Relaxed structures: amorphous Si66La24Al10 oxide

A learned potential made each cell by melting and quenching, and DFT then relaxed it at 0 K.

A cell of the glass, with its volume free (Al4La8O64Si23), relaxed in r2SCAN+rVV10:
99
Lattice="11.1384 0 0 0 11.1384 0 0 0 11.1384" pbc="T T T"
O 2.412 10.655 0.07
O 3.688 2.313 0.647
Si 10.323 7.234 0.623
Si 8.035 5.47 0.962
Si 2.371 3.103 1.138
Si 4.826 1.314 1.159
O 9.603 5.83 1.172
O 2.516 8.406 1.28
O 10.38 0.615 1.471
O 7.913 3.927 1.454
O 6.125 2.093 1.724
O 1.347 2.156 1.95
O 10.446 8.19 1.91
O 7.185 6.46 1.976
O 2.823 4.285 2.14
La 1.5 10.931 2.057
O 4.202 0.43 2.428
Si 6.753 3.339 2.516
La 10.092 2.664 2.602
O 5.636 4.521 2.631
O 4.626 7.072 2.793
Al 2.984 7.693 2.802
Si 5.862 6.099 2.946
O 1.967 6.421 3.397
Si 2.288 4.873 3.527
O 7.674 3.115 3.813
O 6.451 0.253 3.862
O 0.848 4.127 3.92
La 9.408 7.731 3.881
O 2.463 9.009 3.894
Si 4.896 0.63 3.952
O 4.746 2.257 4.173
O 10.088 1.33 4.272
O 0.291 10.268 4.255
O 6.89 8.552 4.416
O 9.778 5.432 4.5
O 6.428 6.073 4.513
O 8.932 10.077 4.55
O 3.407 4.57 4.677
Al 7.216 10.225 4.838
Si 1.342 9.276 5.018
Si 10.153 11.066 5.032
O 4.16 10.922 5.076
Si 11.048 4.676 5.156
Si 4.189 3.269 5.299
O 0.425 7.926 5.4
Si 6.642 7.398 5.528
La 7.796 4.292 5.903
O 10.506 3.391 5.966
O 3.054 2.482 6.13
O 8.115 7.029 6.143
O 5.353 3.877 6.241
O 0.852 5.512 6.174
O 1.777 9.851 6.434
O 6.776 10.369 6.54
Si 1.14 7.043 6.636
O 5.444 7.607 6.562
O 10.277 10.967 6.608
O 2.703 7.301 6.839
La 4.011 9.726 6.96
O 0.788 2.128 7.508
Si 2.424 2.093 7.562
O 9.416 4.667 7.621
Si 10.592 3.343 7.672
La 4.337 5.626 7.661
O 2.853 0.617 8.025
O 6.886 5.453 8.037
O 0.313 7.354 8.034
Si 7.165 10.364 8.087
O 9.49 2.242 8.214
La 8.96 6.71 8.375
La 0.569 10.943 8.406
O 2.846 3.34 8.557
O 8.189 9.194 8.579
O 7.598 0.648 8.691
O 0.304 4.177 8.832
O 5.727 10.071 8.883
O 2.356 5.728 9.22
Si 8.301 1.983 9.269
O 7.208 3.16 9.349
Si 1.79 4.216 9.459
Si 6.624 4.675 9.46
Al 1.378 7.148 9.482
O 2.325 8.596 9.634
O 5.079 4.843 9.728
O 0.359 1.283 10.204
Al 8.61 9.355 10.321
O 9.959 10.419 10.33
O 7.611 5.516 10.526
Si 5.701 10.085 10.558
O 9.217 7.773 10.668
O 8.905 1.707 10.754
O 0.456 6.852 10.896
O 4.569 9.011 10.933
Si 10.239 0.752 11.002
O 1.702 3.825 11.003
Si 2.947 9.152 11.045
O 5.292 0.416 11.06
O 7.143 9.706 11.119

A cell of the glass, with its volume free (Al3La9O64Si23), relaxed in r2SCAN+rVV10:
99
Lattice="11.345 0 0 0 11.345 0 0 0 11.345" pbc="T T T"
O 10.701 3.248 0.184
Si 4.176 9.798 0.202
La 7.666 0.605 0.256
O 3.601 4.081 0.399
Si 9.178 3.332 0.785
O 7.808 9.37 0.945
O 4.817 8.53 0.987
O 9.923 10.654 0.977
O 3.764 11.022 1.168
O 8.888 4.818 1.371
O 1.631 7.531 1.4
O 10.334 8.113 1.41
Si 9.262 9.312 1.676
O 4.65 2.052 1.836
Si 3.514 3.227 1.812
O 8.856 2.161 1.921
O 7.348 6.968 1.906
O 6.266 11.279 2.022
Si 4.76 0.478 2.19
O 2.058 2.745 2.156
Si 0.447 8.22 2.166
Si 7.922 5.573 2.439
O 0.622 9.806 2.583
O 6.638 4.591 2.736
O 4.01 4.292 2.943
La 6.524 8.977 3.049
O 11.022 0.998 3.16
O 8.91 9.361 3.247
Al 9.519 1.802 3.524
Si 0.414 10.997 3.647
O 4.415 0.044 3.719
Si 5.34 4.763 3.685
O 0.247 7.523 3.651
O 8.748 5.726 3.842
O 1.843 0.237 4.065
O 10.091 3.404 4.052
O 5.095 6.31 4.133
La 1.186 3.053 4.187
O 1.432 5.262 4.318
O 2.853 7.518 4.535
Si 1.375 6.813 4.65
Si 3.264 0.436 4.812
O 8.952 0.876 4.901
Si 9.373 4.601 4.903
O 10.957 10.472 5.016
O 3.278 2.034 5.107
O 5.593 3.911 5.063
O 7.399 8.155 5.093
Si 4.041 6.777 5.359
La 9.838 8.02 5.373
O 8.165 3.786 5.652
Si 9.972 0.155 5.927
O 10.249 5.474 5.875
O 0.793 7.317 6.082
O 3.356 10.851 6.083
Si 6.743 4.282 6.202
O 4.992 7.849 6.159
O 3.537 5.601 6.326
O 6.817 5.885 6.333
Si 6.571 7.486 6.299
O 10.945 1.31 6.593
O 1.049 3.581 6.884
La 3.723 3.35 6.972
O 9.322 10.475 7.01
O 6.187 3.618 7.541
Si 0.597 2.173 7.575
O 2.01 1.421 7.749
O 9.84 7.278 7.703
O 7.208 7.991 7.689
Al 2.884 11.236 7.701
La 0.53 5.894 7.814
O 4.377 0.343 8.442
O 1.853 10.074 8.417
Si 8.512 7.425 8.577
Al 8.597 10.352 8.626
O 7.028 11.057 8.744
O 11.183 2.48 9.004
O 4.077 3.361 9.275
Si 5.623 0.168 9.388
O 1.533 7.558 9.369
O 7.991 6.192 9.481
O 8.618 8.783 9.493
O 2.072 5 9.745
Si 1.591 9.134 9.658
La 6.311 4.06 9.863
O 9.498 11.248 9.858
O 5.95 1.459 10.319
Si 2.887 3.72 10.277
O 0.251 9.589 10.477
O 5.358 10.239 10.484
Si 0.291 2.307 10.575
O 1.875 2.541 10.631
O 5.253 6.052 10.556
O 2.898 9.253 10.703
La 6.745 7.708 10.943
Si 10.687 10.841 10.882
O 8.121 2.956 10.979
O 0.233 0.797 11.095
La 3.034 6.697 11.171

A cell of the glass, with its volume free (Al3La9O66Si24), relaxed in r2SCAN+rVV10:
102
Lattice="11.5182 0 0 0 11.5182 0 0 0 11.5182" pbc="T T T"
O 2.435 10.551 0.024
O 3.654 3.623 0.118
O 0.791 6.337 0.058
O 6.313 3.517 0.239
O 7.989 6.561 0.201
O 8.651 2.288 0.356
O 0.523 3.604 0.522
O 5.832 8.584 0.572
O 7.132 11 0.597
La 0.991 8.544 0.713
Si 5.755 10.162 0.652
La 2.402 1.412 0.779
O 10.317 9.603 0.977
Si 4.965 3.201 1.076
La 9.303 0.463 1.365
O 4.533 1.727 1.471
La 6.165 6.554 1.455
O 0.322 0.505 1.561
O 4.794 10.486 1.943
Si 0.168 3.639 2.119
O 3.046 8.348 2.14
O 4.971 4.264 2.347
O 11.281 5.118 2.497
O 10.482 2.692 2.71
O 1.589 3.151 2.774
Si 4.313 9.175 2.772
O 0.64 7.488 3.007
O 1.092 9.88 3.007
Si 0.745 11.414 2.995
O 5.383 8.144 3.307
O 2.117 0.766 3.381
O 7.335 6.452 3.381
Si 11.361 6.258 3.632
Al 2.001 8.48 3.63
O 8.585 4.168 3.854
O 11.019 0.12 4.004
Si 2.29 2.287 3.986
Si 4.491 4.208 3.955
O 3.822 2.718 4.137
O 3.233 5.254 4.088
O 9.873 6.558 4.12
O 3.448 9.775 4.101
Si 9.743 3.101 4.168
Si 8.45 5.766 4.28
O 9.151 1.678 4.739
O 5.633 4.645 4.944
O 0.713 5.726 4.909
O 2.568 7.553 5.01
Si 2.321 5.983 5.244
Si 10.078 0.45 5.276
O 10.747 3.626 5.254
O 4.796 0.004 5.445
O 1.529 2.348 5.388
La 5.888 7.148 5.437
O 9.06 10.756 5.524
Si 3.594 10.454 5.579
O 7.969 5.886 5.806
O 7.203 8.904 5.951
O 2.16 11.072 6.015
O 6.331 2.14 6.188
Al 1.351 1 6.468
O 11.118 0.591 6.56
Si 5.668 0.784 6.583
Si 7.959 10.117 6.581
O 2.389 5.309 6.688
O 3.964 9.298 6.662
La 7.047 4.14 7.005
La 0.4 4.218 7.03
O 6.843 11.253 7.123
O 5.695 5.874 7.503
O 1.489 8.489 7.554
O 4.591 0.936 7.83
O 9.592 4.391 7.783
O 1.971 1.759 7.918
Si 3.027 8.794 7.939
La 11.219 9.716 7.9
O 8.86 9.92 7.921
Si 3.444 1.749 8.617
O 3.854 7.706 8.712
O 2.918 10.13 8.927
O 3.941 3.237 8.999
Al 5.213 6.666 8.967
Si 9.436 4.937 9.286
O 9.123 6.531 9.342
O 6.62 7.489 9.57
La 7.36 11.1 9.635
O 7.05 1.818 9.763
O 10.914 4.654 9.938
O 3.248 0.923 10.034
O 8.182 4.158 9.982
O 1.932 4.528 9.974
O 11.249 9.211 10.088
Si 3.55 4.336 10.152
O 4.551 5.562 10.183
Si 8.03 7.312 10.312
Si 3.413 10.791 10.3
O 8.606 8.854 10.484
O 9.545 11.234 10.592
O 4.991 10.616 10.707
Si 7.572 2.895 10.848
Si 0.648 4.898 10.943
Si 9.931 9.681 10.938
